Relaxed point defects in Ac6Te2RbP5 (R-3m)

Each is one defect in a periodic cell, named by the atoms that it adds and removes. Nearby atoms may have rearranged, and its site needn't be the most stable one. Unless it was free, the lattice is the bulk crystal's, which may come from another functional.

Rb in place of one P atom (Ac48P39Rb9Te16, charge +1, atomic moments summing to 0.4 μB), relaxed in r2SCAN:
112
Lattice="-9.0813 0 0 -4.5406 -7.8646 0 -4.5406 -2.6215 54.0348" pbc="T T T"
Te -11.357 -6.559 1.98
Te -6.818 -6.559 1.979
Te -9.087 -2.628 1.979
Te -4.548 -2.628 1.976
Rb -9.087 -5.249 4.471
Rb -4.551 -5.245 4.466
Rb -6.816 -1.321 4.467
Rb -2.285 -1.321 4.463
Te -13.639 -7.873 7.05
Te -9.09 -7.868 7.068
Te -11.36 -3.94 7.066
Te -6.822 -3.938 7.073
Ac -11.393 -6.574 9.011
Ac -6.822 -6.572 9.026
Ac -9.107 -2.618 9.023
Ac -4.558 -2.63 9.041
P -9.101 -5.254 10.861
P -4.548 -5.244 10.866
P -6.811 -1.325 10.864
P -2.29 -1.324 10.869
Ac -9.097 -7.822 12.585
Ac -11.329 -3.952 12.588
Ac -6.869 -3.956 12.576
Ac -13.632 -7.865 12.671
P -4.561 -2.628 14.35
P -11.406 -6.586 14.515
P -6.766 -6.578 14.5
P -9.075 -2.588 14.491
Ac -4.527 -5.027 16.081
Ac -6.622 -1.398 16.082
Ac -2.485 -1.43 16.068
Ac -9.077 -5.235 16.285
P -9.046 -7.858 18.032
P -11.322 -3.89 18.034
P -6.826 -3.931 18.049
Rb -13.711 -7.948 18.106
Ac -4.542 -2.627 19.798
Ac -11.17 -6.453 19.988
Ac -7.027 -6.451 20.04
Ac -9.091 -2.888 20.055
P -6.859 -1.283 21.544
P -4.546 -5.28 21.555
P -2.237 -1.293 21.569
P -9.105 -5.272 21.767
Ac -13.619 -7.869 23.42
Ac -9.084 -7.92 23.523
Ac -11.392 -3.925 23.521
Ac -6.769 -3.92 23.531
P -11.358 -6.562 25.215
P -6.822 -6.554 25.187
P -9.085 -2.632 25.184
P -4.547 -2.631 25.225
Ac -15.87 -9.168 27.077
Ac -11.359 -9.17 27.073
Ac -13.616 -5.26 27.074
Ac -9.078 -5.248 27.053
P -13.626 -7.871 28.805
P -9.082 -7.873 28.791
P -11.355 -3.933 28.79
P -6.815 -3.936 28.804
Ac -6.805 -6.546 30.648
Ac -9.073 -2.623 30.65
Ac -4.532 -2.621 30.642
Ac -11.338 -6.545 30.651
P -15.892 -9.174 32.391
P -11.35 -9.173 32.385
P -13.619 -5.247 32.387
P -9.081 -5.247 32.391
Ac -13.611 -7.859 34.226
Ac -9.069 -7.86 34.228
Ac -11.341 -3.92 34.225
Ac -6.798 -3.92 34.225
P -11.346 -6.548 35.977
P -6.806 -6.546 35.977
P -9.074 -2.622 35.979
P -4.537 -2.622 35.98
Ac -15.878 -9.161 37.804
Ac -11.339 -9.159 37.805
Ac -13.607 -5.235 37.808
Ac -9.069 -5.233 37.808
P -13.615 -7.86 39.57
P -9.07 -7.861 39.569
P -11.343 -3.921 39.569
P -6.801 -3.923 39.566
Ac -11.335 -6.538 41.386
Ac -6.796 -6.536 41.388
Ac -9.064 -2.61 41.389
Ac -4.526 -2.609 41.389
P -15.88 -9.164 43.16
P -11.341 -9.163 43.161
P -13.609 -5.235 43.162
P -9.071 -5.235 43.162
Ac -13.601 -7.846 44.977
Ac -9.06 -7.846 44.976
Ac -11.33 -3.912 44.976
Ac -6.789 -3.913 44.975
Te -11.343 -6.547 46.95
Te -6.803 -6.547 46.949
Te -9.073 -2.614 46.95
Te -4.531 -2.614 46.949
Rb -15.887 -9.17 49.503
Rb -11.345 -9.17 49.504
Rb -13.616 -5.237 49.504
Rb -9.075 -5.237 49.504
Te -13.618 -7.86 52.03
Te -9.077 -7.86 52.03
Te -11.348 -3.927 52.03
Te -6.807 -3.927 52.031
Ac -11.354 -6.555 54.012
Ac -6.812 -6.555 54.014
Ac -9.083 -2.622 54.014
Ac -4.541 -2.622 54.015

Rb in place of one P atom (Ac48P39Rb9Te16, charge +3, atomic moments summing to 0.4 μB), relaxed in r2SCAN:
112
Lattice="-9.0813 0 0 -4.5406 -7.8646 0 -4.5406 -2.6215 54.0348" pbc="T T T"
Te -11.37 -6.564 1.969
Te -6.832 -6.565 1.97
Te -9.101 -2.633 1.971
Te -4.559 -2.633 1.967
Rb -9.103 -5.255 4.408
Rb -4.56 -5.251 4.402
Rb -6.827 -1.324 4.402
Rb -2.295 -1.324 4.406
Te -13.636 -7.872 7.052
Te -9.096 -7.868 7.08
Te -11.363 -3.941 7.078
Te -6.82 -3.94 7.081
Ac -11.397 -6.585 8.978
Ac -6.827 -6.586 8.987
Ac -9.111 -2.626 8.984
Ac -4.566 -2.639 9.008
P -9.09 -5.246 10.853
P -4.548 -5.229 10.887
P -6.811 -1.322 10.884
P -2.266 -1.31 10.888
Ac -9.111 -7.839 12.528
Ac -11.336 -3.977 12.531
Ac -6.872 -3.973 12.535
Ac -13.62 -7.864 12.639
P -4.618 -2.669 14.33
P -11.324 -6.542 14.447
P -6.729 -6.567 14.532
P -9.046 -2.539 14.536
Ac -2.535 -1.469 15.912
Ac -4.478 -5.097 16.11
Ac -6.648 -1.336 16.115
Ac -9.022 -5.211 16.263
P -8.888 -7.846 18.016
P -6.783 -3.926 18.039
P -11.244 -3.796 18.016
Rb -14.151 -8.135 18.198
Ac -4.505 -2.61 19.828
Ac -11.2 -6.482 19.953
Ac -7.067 -6.404 20.171
Ac -9.073 -2.906 20.161
P -4.533 -5.307 21.486
P -6.849 -1.29 21.495
P -2.229 -1.295 21.541
P -9.163 -5.287 21.812
Ac -13.607 -7.86 23.482
Ac -9.09 -7.911 23.618
Ac -11.397 -3.917 23.613
Ac -6.769 -3.91 23.617
P -11.374 -6.573 25.183
P -6.822 -6.565 25.151
P -9.09 -2.642 25.152
P -4.558 -2.639 25.217
Ac -15.865 -9.157 27.15
Ac -9.072 -5.238 27.129
Ac -11.357 -9.159 27.152
Ac -13.612 -5.255 27.153
P -13.629 -7.876 28.781
P -9.087 -7.879 28.759
P -11.359 -3.938 28.757
P -6.821 -3.942 28.764
Ac -11.331 -6.536 30.711
Ac -6.798 -6.536 30.708
Ac -9.065 -2.615 30.711
Ac -4.524 -2.611 30.705
P -15.893 -9.177 32.355
P -11.351 -9.176 32.354
P -13.621 -5.251 32.357
P -9.081 -5.249 32.363
Ac -13.601 -7.85 34.278
Ac -9.058 -7.851 34.279
Ac -11.33 -3.91 34.275
Ac -6.788 -3.911 34.275
P -11.344 -6.548 35.95
P -6.803 -6.547 35.952
P -9.072 -2.622 35.955
P -4.534 -2.622 35.956
Ac -15.868 -9.152 37.844
Ac -11.327 -9.151 37.845
Ac -13.596 -5.226 37.849
Ac -9.058 -5.226 37.849
P -11.338 -3.921 39.548
P -6.798 -3.922 39.547
P -13.609 -7.859 39.551
P -9.067 -7.859 39.551
Ac -11.326 -6.531 41.41
Ac -6.785 -6.53 41.411
Ac -9.056 -2.602 41.413
Ac -4.516 -2.601 41.413
P -15.876 -9.161 43.143
P -11.335 -9.161 43.144
P -13.606 -5.232 43.144
P -9.066 -5.231 43.145
Ac -13.591 -7.839 44.985
Ac -9.051 -7.839 44.985
Ac -11.322 -3.907 44.984
Ac -6.781 -3.907 44.984
Te -11.329 -6.541 46.941
Te -6.79 -6.54 46.94
Te -9.063 -2.608 46.939
Te -4.52 -2.608 46.939
Rb -15.885 -9.168 49.477
Rb -11.343 -9.168 49.477
Rb -13.614 -5.235 49.477
Rb -9.073 -5.235 49.478
Te -13.625 -7.865 52.014
Te -9.083 -7.864 52.018
Te -11.355 -3.932 52.019
Te -6.811 -3.93 52.018
Ac -11.365 -6.561 53.987
Ac -6.822 -6.559 53.988
Ac -9.093 -2.627 53.987
Ac -4.552 -2.627 53.991

Rb in place of one Te atom (Ac48P40Rb9Te15, charge +1, atomic moments summing to 0.6 μB), loosely relaxed in r2SCAN:
112
Lattice="-9.0813 0 0 -4.5406 -7.8646 0 -4.5406 -2.6215 54.0348" pbc="T T T"
Te -4.458 -2.75 1.737
Te -11.282 -6.556 1.946
Te -6.827 -6.534 1.996
Te -9.072 -2.595 2.053
Rb -6.358 -1.458 4.11
Rb -2.65 -1.365 4.253
Rb -4.521 -5.119 4.436
Rb -9.112 -5.236 4.546
Rb -8.904 -1.035 6.124
Te -9.231 -7.838 7.037
Te -6.915 -3.913 7.129
Te -11.332 -3.797 7.077
Ac -4.595 -2.59 9.172
Ac -6.879 -6.553 9.256
Ac -11.363 -6.487 9.289
Ac -9.129 -2.698 9.438
P -9.128 -5.292 10.922
P -4.616 -5.229 10.866
P -6.859 -1.282 10.897
P -2.342 -1.311 10.907
Ac -13.656 -7.857 12.809
Ac -9.106 -7.882 12.841
Ac -11.41 -3.93 12.845
Ac -6.817 -3.928 12.841
P -11.399 -6.558 14.5
P -6.85 -6.548 14.502
P -9.125 -2.616 14.491
P -4.584 -2.629 14.518
Ac -4.56 -5.253 16.379
Ac -9.103 -5.244 16.364
Ac -6.838 -1.313 16.37
Ac -2.287 -1.313 16.377
P -13.652 -7.864 18.096
P -9.109 -7.86 18.08
P -11.379 -3.928 18.082
P -6.84 -3.931 18.091
Ac -11.361 -6.554 19.928
Ac -6.825 -6.553 19.927
Ac -9.092 -2.623 19.927
Ac -4.553 -2.62 19.927
P -9.099 -5.239 21.674
P -4.556 -5.239 21.665
P -6.827 -1.306 21.665
P -2.288 -1.306 21.673
Ac -13.625 -7.861 23.493
Ac -9.085 -7.861 23.493
Ac -11.355 -3.928 23.492
Ac -6.815 -3.929 23.492
P -6.816 -6.548 25.248
P -9.087 -2.617 25.249
P -11.359 -6.548 25.251
P -4.548 -2.618 25.25
Ac -11.35 -9.17 27.059
Ac -6.811 -9.17 27.059
Ac -9.08 -5.239 27.06
Ac -4.54 -5.238 27.061
P -13.624 -7.861 28.826
P -9.083 -7.861 28.828
P -11.352 -3.927 28.826
P -6.814 -3.927 28.827
Ac -11.349 -6.547 30.624
Ac -6.806 -6.547 30.624
Ac -9.078 -2.617 30.627
Ac -4.537 -2.619 30.626
P -15.888 -9.167 32.402
P -11.346 -9.167 32.402
P -13.617 -5.239 32.405
P -9.076 -5.239 32.404
Ac -13.614 -7.861 34.195
Ac -9.073 -7.861 34.194
Ac -11.343 -3.923 34.19
Ac -6.803 -3.924 34.19
P -11.339 -6.542 35.979
P -6.8 -6.542 35.98
P -9.07 -2.616 35.983
P -4.53 -2.615 35.983
Ac -15.88 -9.166 37.756
Ac -11.339 -9.165 37.757
Ac -13.609 -5.239 37.761
Ac -9.069 -5.238 37.763
P -13.604 -7.855 39.559
P -9.063 -7.856 39.56
P -11.335 -3.917 39.557
P -6.79 -3.917 39.555
Ac -11.335 -6.544 41.322
Ac -6.794 -6.542 41.322
Ac -9.063 -2.616 41.325
Ac -4.524 -2.615 41.329
P -15.864 -9.159 43.133
P -11.331 -9.159 43.136
P -13.598 -5.233 43.137
P -9.057 -5.233 43.135
Ac -9.051 -7.855 44.894
Ac -13.595 -7.85 44.907
Ac -11.321 -3.918 44.893
Ac -6.787 -3.918 44.896
Te -11.319 -6.547 46.907
Te -6.796 -6.545 46.914
Te -9.062 -2.614 46.916
Te -4.515 -2.621 46.894
Rb -11.293 -9.186 49.337
Rb -13.589 -5.24 49.342
Rb -15.896 -9.18 49.352
Rb -9.061 -5.228 49.379
Te -13.553 -7.929 51.888
Te -9.058 -7.856 52.02
Te -11.361 -3.915 52.016
Te -6.724 -3.926 51.977
Ac -15.78 -6.599 53.86
Ac -11.39 -6.574 53.915
Ac -9.032 -2.646 53.894
Ac -18.146 -10.466 54.021

Rb in place of one Te atom (Ac48P40Rb9Te15, charge +3), loosely relaxed in r2SCAN:
112
Lattice="-9.0813 0 0 -4.5406 -7.8646 0 -4.5406 -2.6215 54.0348" pbc="T T T"
Te -4.48 -2.718 1.687
Te -11.278 -6.52 1.906
Te -6.852 -6.514 1.97
Te -9.08 -2.546 2.101
Rb -6.348 -1.362 4.022
Rb -2.692 -1.343 4.141
Rb -4.528 -5.097 4.293
Rb -9.112 -5.254 4.452
Rb -8.966 -1.251 5.998
Te -9.216 -7.85 7.055
Te -11.322 -3.831 7.092
Te -6.924 -3.977 7.151
Ac -4.604 -2.628 9.151
Ac -6.95 -6.566 9.301
Ac -11.307 -6.49 9.311
Ac -9.135 -2.764 9.464
P -4.617 -5.29 10.809
P -6.872 -1.299 10.843
P -2.338 -1.343 10.871
P -9.121 -5.316 10.962
Ac -13.651 -7.865 12.832
Ac -9.106 -7.901 12.906
Ac -11.413 -3.936 12.909
Ac -6.803 -3.936 12.901
P -9.126 -2.651 14.449
P -11.405 -6.585 14.476
P -6.852 -6.576 14.472
P -4.585 -2.655 14.504
Ac -9.094 -5.239 16.431
Ac -4.553 -5.252 16.458
Ac -6.832 -1.304 16.45
Ac -2.273 -1.304 16.454
P -13.65 -7.881 18.074
P -9.11 -7.88 18.059
P -11.38 -3.945 18.064
P -6.841 -3.946 18.066
Ac -11.35 -6.541 20.012
Ac -6.815 -6.541 20.009
Ac -9.082 -2.613 20.008
Ac -4.542 -2.608 20.006
P -9.097 -5.248 21.654
P -4.557 -5.249 21.652
P -6.828 -1.316 21.654
P -2.286 -1.315 21.655
Ac -13.614 -7.847 23.569
Ac -9.074 -7.846 23.567
Ac -11.342 -3.916 23.567
Ac -6.804 -3.915 23.568
P -11.357 -6.552 25.239
P -6.816 -6.552 25.238
P -9.086 -2.621 25.238
P -4.545 -2.62 25.235
Ac -15.88 -9.157 27.12
Ac -11.338 -9.157 27.119
Ac -13.609 -5.224 27.12
Ac -9.068 -5.226 27.121
P -13.621 -7.862 28.815
P -9.08 -7.862 28.816
P -11.35 -3.928 28.814
P -6.811 -3.928 28.814
Ac -11.336 -6.534 30.667
Ac -6.795 -6.534 30.667
Ac -9.065 -2.606 30.67
Ac -4.525 -2.606 30.668
P -15.884 -9.166 32.388
P -11.342 -9.165 32.389
P -13.613 -5.237 32.392
P -9.073 -5.238 32.393
Ac -13.605 -7.851 34.22
Ac -9.063 -7.852 34.22
Ac -11.335 -3.912 34.217
Ac -6.793 -3.913 34.216
P -11.336 -6.541 35.964
P -6.797 -6.541 35.966
P -9.066 -2.614 35.969
P -4.527 -2.613 35.969
Ac -15.873 -9.158 37.767
Ac -11.332 -9.157 37.768
Ac -13.601 -5.231 37.771
Ac -9.063 -5.23 37.774
P -13.602 -7.854 39.539
P -9.061 -7.855 39.541
P -11.334 -3.917 39.539
P -6.789 -3.918 39.537
Ac -11.332 -6.539 41.319
Ac -6.789 -6.539 41.319
Ac -9.059 -2.609 41.32
Ac -4.521 -2.609 41.326
P -15.867 -9.161 43.108
P -11.336 -9.16 43.111
P -13.603 -5.232 43.112
P -9.06 -5.233 43.107
Ac -9.054 -7.852 44.881
Ac -13.598 -7.845 44.895
Ac -11.323 -3.917 44.882
Ac -6.791 -3.914 44.885
Te -11.326 -6.547 46.884
Te -6.804 -6.542 46.89
Te -9.07 -2.611 46.893
Te -4.522 -2.62 46.873
Rb -15.907 -9.17 49.329
Rb -11.298 -9.173 49.316
Rb -13.596 -5.232 49.313
Rb -9.069 -5.221 49.358
Te -13.563 -7.892 51.856
Te -9.067 -7.826 52.032
Te -11.392 -3.899 52.005
Te -6.716 -3.902 51.958
Ac -15.781 -6.566 53.828
Ac -9.046 -2.62 53.825
Ac -11.417 -6.552 53.887
Ac -9.078 -10.439 54.001

Rb in place of one Te atom (Ac48P40Rb9Te15, charge +2, atomic moments summing to 0.3 μB), relaxed in r2SCAN:
112
Lattice="-9.0813 0 0 -4.5406 -7.8646 0 -4.5406 -2.6215 54.0348" pbc="T T T"
Te -4.472 -2.724 1.699
Te -11.282 -6.524 1.914
Te -6.84 -6.514 1.968
Te -9.074 -2.563 2.055
Rb -6.356 -1.4 4.06
Rb -2.676 -1.355 4.182
Rb -4.528 -5.107 4.367
Rb -9.112 -5.241 4.499
Rb -8.962 -1.134 6.027
Te -9.213 -7.859 7.046
Te -6.922 -3.938 7.135
Te -11.336 -3.838 7.083
Ac -6.875 -6.58 9.238
Ac -4.6 -2.621 9.158
Ac -11.375 -6.525 9.27
Ac -9.127 -2.715 9.419
P -9.14 -5.325 10.913
P -4.618 -5.268 10.857
P -6.86 -1.315 10.891
P -2.352 -1.344 10.909
Ac -13.659 -7.871 12.826
Ac -9.11 -7.895 12.861
Ac -11.411 -3.944 12.868
Ac -6.814 -3.941 12.864
P -11.407 -6.587 14.492
P -6.855 -6.579 14.489
P -9.131 -2.654 14.468
P -4.589 -2.66 14.512
Ac -4.559 -5.255 16.425
Ac -9.1 -5.247 16.404
Ac -6.835 -1.314 16.417
Ac -2.283 -1.312 16.42
P -13.653 -7.888 18.077
P -9.115 -7.886 18.066
P -11.382 -3.953 18.072
P -6.846 -3.954 18.074
Ac -11.357 -6.55 19.982
Ac -6.82 -6.551 19.979
Ac -9.089 -2.618 19.977
Ac -4.547 -2.616 19.977
P -9.1 -5.254 21.654
P -4.562 -5.254 21.654
P -6.831 -1.323 21.656
P -2.291 -1.322 21.658
Ac -13.619 -7.854 23.543
Ac -9.08 -7.852 23.542
Ac -11.348 -3.923 23.543
Ac -6.81 -3.922 23.545
P -11.361 -6.557 25.238
P -6.819 -6.557 25.238
P -9.09 -2.624 25.238
P -4.548 -2.625 25.235
Ac -15.885 -9.161 27.105
Ac -11.342 -9.161 27.104
Ac -13.614 -5.228 27.104
Ac -9.073 -5.23 27.104
P -13.624 -7.865 28.814
P -9.084 -7.864 28.815
P -11.353 -3.931 28.814
P -6.813 -3.931 28.814
Ac -11.339 -6.536 30.66
Ac -6.798 -6.536 30.66
Ac -9.068 -2.607 30.662
Ac -4.527 -2.607 30.662
P -15.886 -9.168 32.388
P -11.345 -9.167 32.388
P -13.616 -5.239 32.39
P -9.075 -5.239 32.391
Ac -13.605 -7.85 34.221
Ac -9.064 -7.851 34.22
Ac -11.335 -3.913 34.217
Ac -6.794 -3.913 34.216
P -11.337 -6.541 35.965
P -6.799 -6.54 35.965
P -9.068 -2.614 35.968
P -4.528 -2.613 35.969
Ac -15.871 -9.156 37.775
Ac -11.331 -9.154 37.776
Ac -13.6 -5.228 37.778
Ac -9.061 -5.227 37.781
P -13.602 -7.851 39.545
P -9.06 -7.852 39.546
P -11.332 -3.914 39.544
P -6.788 -3.914 39.542
Ac -11.329 -6.535 41.334
Ac -6.786 -6.533 41.334
Ac -9.056 -2.605 41.336
Ac -4.518 -2.604 41.34
P -15.863 -9.155 43.121
P -11.33 -9.154 43.124
P -13.597 -5.226 43.125
P -9.056 -5.227 43.121
Ac -13.593 -7.839 44.91
Ac -9.048 -7.844 44.898
Ac -11.316 -3.909 44.897
Ac -6.785 -3.908 44.901
Te -11.319 -6.537 46.896
Te -6.795 -6.534 46.904
Te -9.061 -2.602 46.905
Te -4.513 -2.612 46.882
Rb -15.898 -9.166 49.341
Rb -11.291 -9.17 49.328
Rb -13.589 -5.223 49.329
Rb -9.062 -5.213 49.371
Te -13.56 -7.897 51.865
Te -9.061 -7.828 52.018
Te -11.37 -3.893 52.004
Te -6.72 -3.901 51.964
Ac -15.782 -6.568 53.836
Ac -11.401 -6.55 53.89
Ac -9.038 -2.62 53.854
Ac -9.068 -10.441 54.003

Rb in place of one Ac atom (Ac47P40Rb9Te16, charge -2), relaxed in r2SCAN:
112
Lattice="-9.0813 0 0 -4.5406 -7.8646 0 -4.5406 -2.6215 54.0348" pbc="T T T"
Ac -6.811 -3.932 -0.003
Ac -2.27 -3.932 -0.003
Ac -4.54 0 -0.003
Ac 0.001 0 -0.003
Te -11.357 -6.56 1.989
Te -6.816 -6.559 1.988
Te -9.087 -2.627 1.989
Te -4.546 -2.627 1.989
Rb -9.089 -5.25 4.571
Rb -4.548 -5.25 4.572
Rb -6.818 -1.317 4.572
Rb -2.278 -1.317 4.572
Te -13.638 -7.877 7.058
Te -9.098 -7.876 7.056
Te -11.367 -3.946 7.056
Te -6.827 -3.946 7.056
Ac -11.369 -6.568 9.083
Ac -6.831 -6.568 9.083
Ac -9.1 -2.637 9.083
Ac -4.559 -2.636 9.082
P -9.102 -5.261 10.823
P -4.562 -5.26 10.818
P -6.831 -1.33 10.818
P -2.291 -1.329 10.816
Ac -13.627 -7.866 12.677
Ac -9.086 -7.867 12.676
Ac -11.358 -3.933 12.675
Ac -6.813 -3.933 12.674
P -11.367 -6.568 14.391
P -6.823 -6.569 14.394
P -9.096 -2.632 14.395
P -4.554 -2.634 14.403
Ac -9.076 -5.236 16.267
Ac -4.537 -5.236 16.27
Ac -6.807 -1.304 16.268
Ac -2.264 -1.303 16.267
P -13.627 -7.87 17.989
P -9.09 -7.861 17.969
P -11.35 -3.946 17.967
P -6.824 -3.943 17.963
Ac -11.335 -6.538 19.857
Ac -6.8 -6.543 19.861
Ac -9.072 -2.607 19.863
Ac -4.529 -2.609 19.864
P -4.547 -5.214 21.535
P -6.788 -1.332 21.534
P -2.294 -1.326 21.532
P -9.081 -5.243 21.594
Ac -13.609 -7.853 23.394
Ac -9.068 -7.816 23.486
Ac -11.311 -3.934 23.482
Ac -6.812 -3.927 23.468
P -11.453 -6.613 25.096
P -6.705 -6.617 25.093
P -9.083 -2.498 25.092
P -4.537 -2.618 25.215
Ac -15.89 -9.174 27.019
Rb -9.08 -5.242 27.019
Ac -4.541 -5.244 27.014
Ac -6.812 -1.311 27.015
P -13.622 -7.865 28.825
P -9.082 -7.991 28.943
P -11.461 -3.872 28.943
P -6.706 -3.873 28.941
Ac -9.097 -2.671 30.545
Ac -11.347 -6.558 30.571
Ac -6.854 -6.554 30.551
Ac -4.551 -2.632 30.645
P -9.079 -5.242 32.445
P -15.866 -9.16 32.508
P -11.377 -9.156 32.503
P -13.618 -5.274 32.502
Ac -13.632 -7.877 34.175
Ac -9.093 -7.88 34.173
Ac -11.363 -3.945 34.174
Ac -6.827 -3.947 34.182
P -4.533 -2.617 36.047
P -11.339 -6.543 36.075
P -6.813 -6.541 36.068
P -9.074 -2.627 36.068
Ac -15.9 -9.183 37.769
Ac -11.354 -9.184 37.765
Ac -9.084 -5.252 37.768
Ac -13.628 -5.25 37.766
P -13.607 -7.854 39.628
P -9.067 -7.855 39.639
P -11.338 -3.918 39.638
P -6.797 -3.919 39.643
Ac -11.35 -6.554 41.358
Ac -6.804 -6.554 41.356
Ac -9.077 -2.619 41.358
Ac -4.535 -2.622 41.354
P -15.872 -9.157 43.217
P -11.33 -9.158 43.214
P -13.601 -5.226 43.215
P -9.06 -5.227 43.21
Ac -13.603 -7.852 44.955
Ac -9.063 -7.851 44.956
Ac -11.332 -3.92 44.955
Ac -6.793 -3.92 44.956
Te -11.335 -6.543 46.981
Te -6.796 -6.543 46.981
Te -9.066 -2.613 46.981
Te -4.526 -2.611 46.98
Rb -15.884 -9.169 49.458
Rb -11.343 -9.169 49.459
Rb -13.614 -5.237 49.459
Rb -9.073 -5.237 49.459
Te -13.616 -7.859 52.038
Te -9.076 -7.859 52.038
Te -11.346 -3.927 52.038
Te -6.805 -3.927 52.038

Rb in place of one Ac atom (Ac47P40Rb9Te16, charge -1, atomic moments summing to 0.5 μB), relaxed in r2SCAN:
112
Lattice="-9.0813 0 0 -4.5406 -7.8646 0 -4.5406 -2.6215 54.0348" pbc="T T T"
Ac -6.812 -3.933 0.002
Ac -2.271 -3.933 0.002
Ac -4.541 0 0.002
Ac -0.001 0 0.002
Te -11.359 -6.559 1.995
Te -6.818 -6.56 1.996
Te -9.088 -2.626 1.994
Te -4.548 -2.627 1.995
Rb -9.089 -5.25 4.553
Rb -4.549 -5.25 4.553
Rb -6.819 -1.318 4.553
Rb -2.279 -1.318 4.553
Te -13.634 -7.872 7.075
Te -9.091 -7.871 7.073
Te -11.363 -3.939 7.074
Te -6.821 -3.94 7.07
Ac -11.37 -6.567 9.081
Ac -6.831 -6.566 9.079
Ac -9.1 -2.636 9.08
Ac -4.56 -2.635 9.079
P -9.097 -5.257 10.842
P -4.56 -5.256 10.84
P -6.828 -1.327 10.839
P -2.289 -1.324 10.839
Ac -13.627 -7.867 12.668
Ac -9.092 -7.868 12.67
Ac -11.36 -3.937 12.666
Ac -6.816 -3.932 12.671
P -11.366 -6.562 14.421
P -6.82 -6.566 14.416
P -9.097 -2.628 14.42
P -4.548 -2.63 14.425
Ac -9.076 -5.239 16.256
Ac -4.544 -5.239 16.262
Ac -6.811 -1.309 16.256
Ac -2.267 -1.301 16.261
P -13.623 -7.868 18.011
P -9.092 -7.86 17.994
P -11.349 -3.943 17.987
P -6.824 -3.939 17.99
Ac -11.336 -6.536 19.845
Ac -6.806 -6.543 19.844
Ac -9.076 -2.616 19.848
Ac -4.531 -2.615 19.848
P -6.787 -1.331 21.548
P -2.293 -1.324 21.546
P -9.08 -5.244 21.613
P -4.548 -5.212 21.553
Ac -13.612 -7.856 23.378
Ac -9.066 -7.83 23.471
Ac -11.318 -3.927 23.468
Ac -6.809 -3.923 23.458
P -11.453 -6.614 25.097
P -6.699 -6.622 25.103
P -9.084 -2.49 25.099
P -4.54 -2.62 25.219
Rb -9.08 -5.241 27.017
Ac -4.541 -5.243 27.013
Ac -11.348 -1.312 27.017
Ac -6.813 -1.312 27.017
P -13.622 -7.862 28.816
P -9.079 -7.998 28.926
P -11.467 -3.867 28.928
P -6.705 -3.874 28.935
Ac -11.347 -6.563 30.578
Ac -6.85 -6.56 30.564
Ac -9.097 -2.658 30.554
Ac -4.548 -2.627 30.656
P -9.08 -5.238 32.425
P -15.864 -9.163 32.491
P -11.38 -9.159 32.485
P -13.617 -5.276 32.478
Ac -13.628 -7.868 34.192
Ac -9.089 -7.871 34.183
Ac -6.822 -3.951 34.199
Ac -11.36 -3.947 34.193
P -6.817 -6.548 36.049
P -9.074 -2.627 36.04
P -4.535 -2.614 36.027
P -11.335 -6.548 36.053
Ac -15.894 -9.186 37.782
Ac -11.352 -9.185 37.778
Ac -13.622 -5.245 37.771
Ac -9.082 -5.243 37.781
P -13.61 -7.854 39.604
P -9.069 -7.857 39.609
P -11.343 -3.926 39.615
P -6.796 -3.926 39.617
Ac -11.346 -6.556 41.362
Ac -6.802 -6.556 41.361
Ac -9.074 -2.617 41.355
Ac -4.532 -2.617 41.358
P -15.873 -9.164 43.194
P -11.334 -9.164 43.192
P -13.603 -5.229 43.19
P -9.063 -5.229 43.187
Ac -13.603 -7.851 44.958
Ac -9.063 -7.85 44.957
Ac -11.332 -3.922 44.958
Ac -6.793 -3.921 44.958
Te -11.343 -6.546 46.975
Te -6.802 -6.546 46.974
Te -9.072 -2.616 46.973
Te -4.532 -2.617 46.972
Rb -15.884 -9.169 49.475
Rb -11.343 -9.169 49.475
Rb -13.613 -5.237 49.474
Rb -9.073 -5.237 49.475
Te -13.616 -7.86 52.037
Te -9.075 -7.861 52.038
Te -11.344 -3.927 52.038
Te -6.805 -3.927 52.038
